Relaxed structures: amorphous Si69La21Al10 oxide

A learned potential made each cell by melting and quenching, and DFT then relaxed it at 0 K.

A cell of the glass, with its volume free (Al3La7O63Si24), relaxed in r2SCAN+rVV10:
97
Lattice="11.0775 0 0 0 11.0775 0 0 0 11.0775" pbc="T T T"
Al 10.607 4.178 0.035
O 10.572 6.029 0.088
O 9.955 9.02 0.309
O 4.138 6.541 0.361
Si 3.303 1.942 0.59
O 4.888 2.237 0.609
Si 4.677 8.017 0.618
O 9.181 1.832 0.751
O 3.353 9.001 0.764
La 0.951 7.709 0.925
O 8.021 6.624 1.025
O 3.035 0.479 1.179
La 7.907 9.173 1.415
O 2.568 3.059 1.489
O 0.075 3.742 1.586
Si 5.792 2.547 1.935
O 6.513 3.963 1.912
Si 2.962 10.141 1.893
O 6.884 1.36 2.075
O 5.511 8.078 2.061
Si 8.518 1.417 2.178
O 1.483 9.752 2.351
Si 1.304 3.288 2.473
O 8.915 10.995 2.636
O 2.304 6.85 2.686
O 10.588 7.717 2.803
La 6.682 5.913 2.889
O 4.06 10.036 3.085
O 0.949 1.886 3.233
O 4.779 2.447 3.245
Si 5.281 9.038 3.444
O 8.828 2.356 3.468
O 4.193 4.978 3.545
O 9.53 5.19 3.495
O 1.68 4.41 3.605
O 6.671 9.77 3.605
Si 2.69 5.698 3.704
Si 9.71 6.779 3.789
O 8.225 7.392 3.887
Si 4.634 3.603 4.353
Al 9.437 3.705 4.376
O 4.939 7.815 4.458
La 0.789 9.131 4.458
Si 0.432 1.528 4.729
La 8.088 0.084 4.893
O 10.682 0.153 4.875
O 6.088 4.076 4.945
O 2.838 6.331 5.222
O 10.693 6.955 5.157
O 10.74 2.873 5.282
O 6.234 1.392 5.421
O 2.752 8.957 5.424
Si 3.702 7.698 5.545
O 3.6 3.276 5.561
O 1.745 1.351 5.676
O 8.537 4.174 5.827
Si 7.001 4.279 6.286
O 5.486 10.103 6.424
Si 5.419 0.609 6.525
Si 2.837 2.186 6.502
O 6.593 5.773 6.734
Si 10.681 6.804 6.795
O 8.647 1.446 6.925
O 3.957 1.157 7.017
O 4.479 7.502 6.966
O 9.203 7.419 7.105
O 0.783 7.84 7.296
O 10.851 5.33 7.356
La 10.255 3.242 7.644
O 6.837 3.308 7.572
Si 5.728 6.737 7.678
O 1.996 2.853 7.76
O 6.22 0.809 8.04
Si 7.468 1.839 7.957
O 6.78 7.979 8.045
O 2.807 9.437 8.313
Si 8.375 7.842 8.415
Si 1.669 8.367 8.603
La 4.958 9.75 8.718
O 5.087 6.063 8.946
O 8.998 9.259 8.874
O 8.243 1.994 9.378
Si 2.051 3.206 9.389
O 8.52 6.728 9.538
O 2.263 7.15 9.507
O 0.549 9.094 9.561
O 2.898 4.478 9.738
O 0.46 3.403 9.782
Al 3.604 6.023 9.848
O 10.151 0.252 9.922
Si 10.166 9.695 9.945
O 2.704 1.926 10.153
Si 8.762 0.936 10.517
O 8.918 4.365 10.636
O 5.693 8.688 10.663
Si 8.904 5.97 10.919
O 7.73 10.864 10.889

A cell of the glass, with its volume free (Al4La8O66Si24), relaxed in r2SCAN+rVV10:
102
Lattice="11.3491 0 0 0 11.3491 0 0 0 11.3491" pbc="T T T"
Si 2.861 4.411 0.07
O 10.043 4.998 0.143
O 6.398 5.262 0.185
Al 4.129 10.118 0.307
O 3.73 0.451 0.408
O 1.261 4.379 0.409
O 8.714 0.819 0.451
O 2.477 9.507 0.511
O 9.722 9.689 0.895
Si 7.178 0.815 0.973
O 2.427 6.952 0.993
Si 11.247 4.718 1.223
O 3.742 4.786 1.409
O 5.138 9.346 1.502
O 6.815 2.18 1.724
La 0.367 9.939 1.966
O 7.176 10.938 2.031
O 0.099 6.102 2.055
O 10.754 3.564 2.213
O 8.341 6.999 2.182
La 6.285 5.731 2.354
Si 1.588 6.786 2.359
O 0.914 0.711 2.48
Si 6.116 9.892 2.644
O 2.223 3.142 2.713
Si 3.189 4.418 2.933
O 1.272 8.111 3.182
Si 1.534 1.838 3.388
Al 7.349 2.519 3.364
O 2.262 5.699 3.36
O 6.964 8.738 3.396
O 9.889 8.836 3.433
Si 8.461 8.036 3.456
O 9.041 2.149 3.682
Si 10.288 3.144 3.71
O 7.093 4.2 3.717
O 5.296 10.716 3.773
O 4.425 4.36 3.908
O 2.751 1.284 4.302
O 0.281 2.394 4.363
O 6.305 1.75 4.602
O 9.991 4.525 4.563
La 10.994 7.228 4.829
Si 5.817 0.259 5.016
O 8.551 7.359 4.965
O 2.189 10.341 5.4
Si 2.973 0.386 5.609
La 5.754 4.027 5.817
O 6.999 10.872 5.817
O 5.547 6.399 5.894
O 3.201 7.824 5.9
O 4.523 0.285 5.994
Si 9.434 4.42 6.147
O 0.679 8.475 6.351
Si 2.182 9.025 6.427
O 7.925 4.867 6.492
La 10.865 1.001 6.565
O 9.766 2.938 6.61
O 10.405 5.675 6.727
Si 4.266 6.919 6.733
O 2.257 1.265 6.795
La 7.48 7.211 7.245
O 9.169 11.07 7.224
O 3.52 5.577 7.335
Si 7.604 10.837 7.328
O 4.521 2.622 7.455
O 2.816 9.61 7.787
Si 3.03 2.178 7.905
O 4.917 7.747 7.967
O 7.099 9.459 8.065
O 2.179 3.519 8.233
Si 10.875 5.959 8.296
O 6.822 0.49 8.414
O 1.143 5.948 8.353
O 0.311 1.452 8.548
Si 2.5 5.095 8.509
O 10.148 7.25 8.848
O 5.979 4.561 8.911
Al 3.878 8.81 8.912
O 10.373 4.571 8.978
O 3.325 1.266 9.253
La 5.785 2.363 9.487
O 7.69 6.534 9.577
Al 6.577 10.451 9.665
O 2.798 7.865 9.877
O 3.091 5.201 10.03
Si 6.97 5.173 10.038
O 4.904 9.781 10.017
Si 11.299 1.303 10.072
O 8.076 3.854 10.124
Si 9.687 3.924 10.263
O 10.561 11.228 10.333
O 8.119 9.921 10.38
O 10.367 2.528 10.61
Si 2.87 1.406 10.847
O 6.306 0.478 10.982
O 1.285 1.292 11.006
O 3.426 2.917 11.109
La 9.409 7.607 11.082
Si 1.971 8.09 11.209
Si 9.25 10.779 11.168
O 0.366 8.103 11.315

A cell of the glass, with its volume free (Al3La7O63Si24), relaxed in r2SCAN+rVV10:
97
Lattice="11.1505 0 0 0 11.1505 0 0 0 11.1505" pbc="T T T"
Si 3.514 11.13 0.016
Si 5.908 9.338 0.075
O 1.252 5.056 0.695
Si 0.852 9.751 0.664
Si 10.892 1.287 0.802
O 7.023 6.462 0.895
O 6.943 10.163 0.933
O 10.842 10.816 0.977
O 5.135 8.272 1.107
O 4.757 2.626 1.217
O 1.171 1.912 1.32
O 9.905 4.369 1.529
O 3.785 0.217 1.617
O 9.652 1.803 1.71
Si 0.235 4.962 1.923
Si 5.958 7.069 1.9
O 1.579 9.201 2.009
O 7.521 3.157 2.341
Si 4.364 1.541 2.354
Si 9.133 3.201 2.354
O 4.669 6.176 2.375
O 11.14 6.348 2.752
Al 1.435 2.319 3.017
O 9.231 8.318 2.968
O 5.75 1.242 3.15
O 0.916 3.991 3.07
La 7.722 10.069 3.081
O 3.204 2.219 3.317
O 6.687 7.593 3.277
Si 6.494 2.699 3.542
O 2.771 7.544 3.526
Si 1.764 8.812 3.582
O 5.347 3.776 3.692
Si 10.262 7.418 3.726
Si 3.937 6.448 3.814
O 9.558 3.393 3.929
O 0.543 1.277 4.011
O 9.398 11.058 4.111
O 3.198 5.133 4.341
O 0.411 8.298 4.278
O 2.287 10.026 4.521
Al 3.811 3.477 4.594
O 7.398 2.26 4.817
Si 10.537 0.64 4.897
Si 6.333 7.792 4.902
O 9.916 6.523 5.041
O 4.905 7.016 4.956
La 0.911 5.334 5.123
O 6.371 9.4 5.083
Si 8.8 2.908 5.308
O 2.101 3.24 5.607
O 9.785 1.738 5.913
O 4.684 2.739 5.879
Si 1.77 10.552 5.992
O 0.154 10.869 6.029
O 7.232 7.283 6.162
O 8.6 4.075 6.341
O 2.556 0.759 6.38
Si 2.146 2.249 6.907
O 2.12 6.857 7.111
O 1.96 9.455 7.125
La 8.893 6.005 7.236
O 0.111 5.18 7.27
Si 4.823 3.069 7.407
O 4.369 8.487 7.427
La 6.383 9.281 7.604
O 5.231 4.614 7.736
Si 2.835 8.249 7.779
O 0.88 2.188 7.915
O 3.277 2.83 7.993
O 5.812 2.001 8.071
Si 1.029 6.179 8.166
La 10.033 0.771 8.349
O 7.416 11.121 8.464
O 11.086 7.308 8.6
O 8.42 2.298 8.857
Si 7.067 1.473 8.964
O 10.103 9.736 9.105
Si 5.495 5.156 9.255
O 1.76 5.373 9.34
O 7.045 5.706 9.267
O 2.499 8.143 9.339
Si 10.392 8.302 9.716
O 4.562 6.262 9.905
La 1.614 3.156 10.024
O 6.568 8.459 10.015
O 5.075 3.801 10.128
O 9.104 7.384 10.067
O 3.685 1.458 10.424
O 10.889 1.733 10.406
Al 7.474 6.969 10.445
O 6.4 1.517 10.491
O 4.652 10.165 10.552
Si 5.079 2.364 10.809
O 0.278 8.446 11.031
O 2.031 10.529 10.969
La 2.8 6.858 11.088

A cell of the glass, with its volume free (Al4La8O66Si24), relaxed in r2SCAN+rVV10:
102
Lattice="11.2498 0 0 0 11.2498 0 0 0 11.2498" pbc="T T T"
Si 10.136 7.785 0.008
O 4.844 6.257 0.434
O 11.099 6.54 0.391
Al 1.574 6.394 0.631
Si 8.939 2.278 0.715
O 2.022 4.694 0.654
La 0.823 11.134 0.682
O 10.11 1.173 0.813
O 8.783 7.973 0.827
O 4.603 9.826 0.908
La 8.234 10.465 1.049
O 7.559 1.586 1.162
O 9.217 3.693 1.497
La 6.786 6.864 1.552
O 2.707 0.035 1.917
La 3.914 4.786 2.126
O 6.655 4.368 2.239
O 2.374 6.717 2.183
Si 3.899 10.339 2.308
O 1.017 8.86 2.506
O 6.835 8.974 2.587
O 10.057 10.22 2.6
Si 8.216 4.167 2.704
O 3.844 2.534 3.029
O 8.709 5.721 3.027
Si 2.259 7.997 3.13
O 3.503 9.013 3.17
O 5.132 10.953 3.212
O 5.156 6.686 3.305
La 6.195 2.046 3.449
Si 10.935 9.156 3.412
O 7.636 11.215 3.46
O 10.935 2.31 3.727
O 10.293 7.691 3.705
Si 6.483 10.09 3.676
O 8.282 3.085 3.876
O 11.107 5.065 3.924
Si 9.924 6.16 4.042
Si 2.931 2.189 4.345
O 1.865 3.453 4.397
La 9.621 0.766 4.529
Si 0.249 3.581 4.517
O 2.352 0.71 4.563
O 1.935 7.509 4.644
O 0.136 9.983 4.726
O 4.614 4.899 4.934
Si 5.192 6.441 4.887
O 6.271 9.633 5.217
O 6.809 1.501 5.524
O 9.321 6.087 5.542
O 6.684 6.478 5.528
Al 1.518 10.776 5.522
O 3.95 2.48 5.599
O 4.251 7.427 5.804
Si 2.712 7.909 6.029
O 10.952 3.564 6.073
Si 4.254 3.942 6.237
O 8.338 8.412 6.225
Si 8.077 6.805 6.26
O 2.39 9.464 6.365
Si 7.211 9.536 6.538
O 0.466 0.463 6.567
O 9.063 1.881 6.787
O 8.031 10.895 6.808
Si 7.513 1.224 6.911
O 2.91 4.576 6.891
O 5.504 3.886 7.191
Si 10.149 2.964 7.328
O 2.076 7.084 7.312
O 8.096 6.383 7.81
O 6.352 9.118 7.845
Si 0.796 0.821 8.104
Si 2.581 5.635 8.069
O 2.41 1.054 8.241
O 6.72 1.555 8.232
O 9.319 4.02 8.224
O 11.234 2.262 8.36
Al 5.724 2.956 8.635
O 3.94 6.043 8.832
O 1.331 5.134 8.949
La 0.985 8.726 9.115
O 0.306 10.933 9.122
Si 8.364 6.765 9.336
O 4.176 2.717 9.389
Si 6.36 8.946 9.457
Si 3.226 1.46 9.618
O 6.821 3.863 9.604
Si 8.381 3.985 9.582
O 9.714 7.653 9.596
O 6.987 7.475 9.86
O 4.72 8.726 9.878
O 4.274 0.238 10.033
O 8.651 5.46 10.256
Al 4.035 6.919 10.306
O 9.155 2.832 10.421
O 7.023 10.052 10.35
La 0.596 3.672 10.483
O 2.391 9.88 10.544
O 2.356 7.317 10.63
O 1.999 1.761 10.671
Si 3.967 10.048 10.682
O 10.98 9.155 11.156

A cell of the glass, with its volume free (Al3La7O65Si25), relaxed in r2SCAN+rVV10:
100
Lattice="11.0645 0 0 0 11.0645 0 0 0 11.0645" pbc="T T T"
Al 2.441 3.481 0.614
O 10.219 10.35 0.721
O 6.257 4.006 0.819
O 5.961 7.371 1.006
O 10.239 7.711 1.173
Si 4.592 0.27 1.285
Si 9.878 6.14 1.271
O 5.553 10.043 1.417
O 5.456 1.612 1.476
O 1.832 2.079 1.574
La 1.829 7.535 1.709
Si 6.487 2.777 1.833
O 2.744 4.75 1.829
O 7.963 2.075 1.856
O 8.464 5.774 1.895
Si 5.357 8.549 1.999
O 3.463 0.212 2.443
O 11.026 5.718 2.425
Si 10.172 10.345 2.384
O 3.904 8.165 2.482
O 10.128 0.897 2.729
O 9.974 3.403 2.804
Si 2.528 1.455 2.931
O 8.694 9.881 2.942
Si 9.08 2.082 3.041
O 0.395 9.618 3.004
O 6.479 8.354 3.186
O 6.342 3.514 3.291
Si 2.735 4.178 3.326
La 6.962 5.953 3.431
O 3.466 2.737 3.486
Si 10.826 4.556 3.564
O 1.227 3.967 3.868
Si 7.735 9.09 3.973
O 1.906 7.49 4.196
O 1.788 0.98 4.266
O 3.427 5.23 4.326
O 5.579 1.143 4.516
O 8.366 2.159 4.518
O 8.519 7.837 4.588
Al 6.599 2.504 4.721
O 10.14 4.901 4.968
O 6.924 10.008 5.028
Si 2.655 6.445 5.125
La 1.736 9.825 5.051
O 4.068 10.284 5.386
Si 5.568 10.842 5.393
O 7.563 5.482 5.62
O 3.953 6.912 5.987
O 6.087 3.374 6.144
O 1.49 5.936 6.184
O 10.335 0.694 6.323
La 3.286 1.831 6.38
La 9.706 6.958 6.363
La 9.947 2.869 6.468
O 1.34 3.344 6.707
Si 6.802 4.694 6.781
O 5.834 0.383 6.901
O 1.708 0.223 7.038
O 0.404 8.571 7.013
Si 1.658 4.778 7.34
Si 4.218 6.184 7.429
O 5.727 5.647 7.526
Si 0.231 0.544 7.62
O 3.264 4.859 7.679
O 8.022 4.134 7.804
O 8.33 7.463 7.99
O 7.828 1.603 8.079
Si 6.839 0.289 8.165
O 7.547 9.924 8.167
O 3.677 7.326 8.392
O 3.672 1.521 8.524
O 11.009 1.906 8.495
O 0.601 5.199 8.538
Si 0.423 8.965 8.585
O 4.175 9.952 8.746
O 10.896 10.502 8.765
Si 7.681 2.988 8.993
Si 7.608 8.491 8.987
Si 3.412 8.642 9.261
O 1.871 9.012 9.321
Si 4.343 0.385 9.398
O 6.163 3.378 9.383
O 6.129 7.885 9.367
O 5.974 0.541 9.514
O 10.61 8.09 9.577
O 8.763 2.867 10.144
Si 0.601 5.244 10.216
O 5.068 5.66 10.276
O 8.182 8.836 10.444
Si 5.286 4.082 10.562
Si 5.328 7.214 10.582
La 10.581 1.707 10.734
O 1.013 3.699 10.67
O 3.937 8.117 10.73
O 3.896 3.355 10.78
O 1.619 6.287 10.846
O 3.807 0.29 10.936
O 10.175 5.422 10.894
Al 9.801 8.806 10.946

A cell of the glass, with its volume free (Al4La8O66Si24), relaxed in r2SCAN+rVV10:
102
Lattice="11.177 0 0 0 11.177 0 0 0 11.177" pbc="T T T"
Al 9.127 1.686 0.007
Si 9.713 5.716 0.125
O 6.241 5.181 0.166
O 1.766 10.419 0.234
Al 2.949 0.446 0.341
Si 0.956 2.713 0.266
O 10.849 6.722 0.706
O 10.71 2.1 0.758
Si 2.425 5.15 1.008
La 3.281 8.494 0.963
O 2.233 1.929 1.066
O 7.708 1.951 1.059
O 1.099 4.15 1.073
O 9.148 4.634 1.19
O 4.228 10.91 1.335
O 3.662 4.332 1.668
La 11.153 10.489 1.685
O 1.999 6.48 1.764
La 6.472 4.025 1.964
Si 0.368 7.237 2.095
O 1.225 8.615 2.213
Al 3.155 2.806 2.34
O 5.069 7.949 2.31
O 9.344 0.529 2.471
Si 7.886 1.123 2.484
O 4.721 2.02 2.526
O 10.054 8.194 2.54
Si 4.999 0.401 2.576
O 6.588 0.126 2.668
La 10.117 3.718 3.027
O 1.691 0.191 3.091
O 0.094 6.109 3.307
O 7.832 2.37 3.526
O 7.553 7.871 3.486
Si 5.918 7.564 3.594
O 2.201 3.086 3.751
O 8.368 4.989 3.77
O 5.952 5.876 3.765
Si 9.069 8.283 3.807
O 4.288 10.978 3.937
O 9.143 9.814 4.33
Si 2.633 11.024 4.297
Si 7.118 5.199 4.751
Si 11.126 6.445 4.902
O 5.398 8.237 4.959
O 2.407 9.58 4.976
O 9.766 7.365 5.052
O 6.535 3.714 5.169
Si 2.442 2.658 5.277
O 2.644 1.012 5.447
Al 7.795 2.378 5.417
O 9.561 2.798 5.429
O 10.93 4.929 5.411
O 1.311 7.152 5.423
O 7.577 0.577 5.461
Si 8.661 10.554 5.699
O 0.994 2.778 6.071
Si 1.834 8.55 6.077
La 5.528 10.115 6.068
O 3.571 3.308 6.193
Si 10.742 3.525 6.238
O 7.212 5.962 6.151
O 10.014 11.095 6.407
O 7.813 9.417 6.499
O 0.54 9.137 6.8
O 3.109 8.413 7.071
O 7.47 2.653 7.264
La 5.596 4.346 7.407
La 8.448 7.346 7.54
Si 11.038 10.43 7.495
O 4.645 0.339 7.815
O 10.515 3.799 7.788
O 10.441 6.431 7.867
O 0.889 0.284 8.068
La 2.457 1.855 8.162
O 5.438 8.554 8.224
O 3.891 6.299 8.347
O 8.053 0.314 8.436
Si 3.863 7.94 8.427
O 1.487 5.156 8.478
Si 11.03 5.136 8.593
O 10.065 9.731 8.628
Si 7.682 1.893 8.675
O 6.827 5.942 8.817
O 3.812 3.838 8.894
Si 2.962 5.168 9.137
Si 5.11 0.608 9.335
O 6.176 1.847 9.367
O 7.791 9.118 9.427
Si 8.815 10.415 9.39
O 8.718 2.509 9.715
Si 6.178 8.984 9.658
O 3.356 8.487 9.805
O 1.258 2.691 9.916
O 3.78 1.069 10.127
O 10.485 4.953 10.095
O 5.698 10.452 10.098
Si 6.874 6.291 10.398
O 2.832 5.609 10.69
O 8.463 6.593 10.711
O 6.041 7.726 10.656
O 9.24 11.104 10.785
